Relaxed crystal structures

Cu5I2O12 (C2/m), relaxed in r2SCAN+U:
{"group": "C2/m", "cell": {"a": 9.693, "b": 8.712, "c": 5.554, "beta": 91.36}, "sites": [["Cu", "2a", 0, 0, 0], ["Cu", "8j", 0.2209, 0.3326, 0.7396], ["I", "4i", 0.2637, 0, 0.7456], ["O", "8j", 0.1299, 0.1445, 0.8591], ["O", "8j", 0.3624, 0.1688, 0.6458], ["O", "4i", 0.1811, 0, 0.4202], ["O", "4i", 0.3516, 0, 0.0547]]}

Cu2In2O5 (P21212), relaxed in r2SCAN+U:
{"group": "P2_12_12", "cell": {"a": 5.322, "b": 12.296, "c": 3.297}, "sites": [["In", "4c", 0.8289, 0.1651, 0.2485], ["Cu", "4c", 0.2675, 0.0528, 0.6931], ["O", "4c", 0.0957, 0.1939, 0.7472], ["O", "4c", 0.6127, 0.0976, 0.7571], ["O", "2a", 0, 0, 0.3366]]}

CuCdO2 (P21/c), relaxed in r2SCAN+U:
{"group": "P2_1/c", "cell": {"a": 5.365, "b": 6.564, "c": 5.4, "beta": 104.7}, "sites": [["Cu", "4e", 0.2289, 0.1279, 0.9924], ["Cd", "4e", 0.7403, 0.1246, 0.5031], ["O", "4e", 0.9789, 0.0907, 0.2093], ["O", "4e", 0.4334, 0.171, 0.7302]]}

CuCdO2 (P2/c), relaxed in r2SCAN+U:
{"group": "P2/c", "cell": {"a": 12.911, "b": 3.379, "c": 6.59, "beta": 103.14}, "sites": [["Cd", "2a", 0, 0, 0], ["Cd", "4g", 0.1862, 0.5096, 0.8332], ["Cu", "4g", 0.3509, 0.0245, 0.1628], ["Cu", "2b", 0.5, 0.5, 0], ["O", "2e", 0, 0.4965, 0.25], ["O", "4g", 0.1876, 0.9953, 0.0831], ["O", "4g", 0.3551, 0.3025, 0.9061], ["O", "2f", 0.5, 0.1847, 0.25]]}

CuCdO2 (P2/c), relaxed in HSE06:
{"group": "P2/c", "cell": {"a": 12.852, "b": 3.392, "c": 6.629, "beta": 103.36}, "sites": [["Cd", "2a", 0, 0, 0], ["Cd", "4g", 0.1862, 0.5083, 0.8337], ["Cu", "4g", 0.351, 0.0284, 0.1637], ["Cu", "2b", 0.5, 0.5, 0], ["O", "2e", 0, 0.4955, 0.25], ["O", "4g", 0.1876, 0.9957, 0.0833], ["O", "4g", 0.355, 0.2957, 0.9061], ["O", "2f", 0.5, 0.1969, 0.25]]}

CuCdO2 (P2/c), relaxed in r2SCAN+U:
{"group": "P2/c", "cell": {"a": 37.697, "b": 3.378, "c": 6.589, "beta": 92.23}, "sites": [["Cd", "2e", 0, 0.5, 0.25], ["Cd", "4g", 0.0623, 0, 0.0138], ["Cd", "4g", 0.1246, 0.5001, 0.2777], ["Cd", "4g", 0.1869, -0.0001, 0.0415], ["Cd", "4g", 0.249, 0.5092, 0.3051], ["Cu", "4g", 0.3041, 0.0256, 0.0609], ["Cu", "4g", 0.3539, 0.4976, 0.3021], ["Cu", "4g", 0.4026, -0.0009, 0.034], ["Cu", "4g", 0.4513, 0.4999, 0.2672], ["Cu", "2d", 0.5, 0, 0], ["O", "2a", 0, 0, 0], ["O", "4g", 0.0623, 0.5, 0.2638], ["O", "4g", 0.1247, 0, 0.0277], ["O", "4g", 0.187, 0.5016, 0.2915], ["O", "4g", 0.2497, 0.9954, 0.0559], ["O", "4g", 0.3055, 0.3024, 0.3201], ["O", "4g", 0.354, 0.1892, 0.0514], ["O", "4g", 0.4026, 0.6923, 0.2843], ["O", "4g", 0.4513, 0.8075, 0.0172], ["O", "2f", 0.5, 0.3074, 0.25]]}

CuCdO2 (P21/m), relaxed in r2SCAN+U:
{"group": "P2_1/m", "cell": {"a": 3.504, "b": 3.949, "c": 7.31, "beta": 88.7}, "sites": [["Cu", "2e", 0.1442, 0.25, 0.12], ["Cd", "2e", 0.6695, 0.75, 0.3404], ["O", "2e", 0.3731, 0.25, 0.3529], ["O", "2e", 0.1076, 0.75, 0.1126]]}
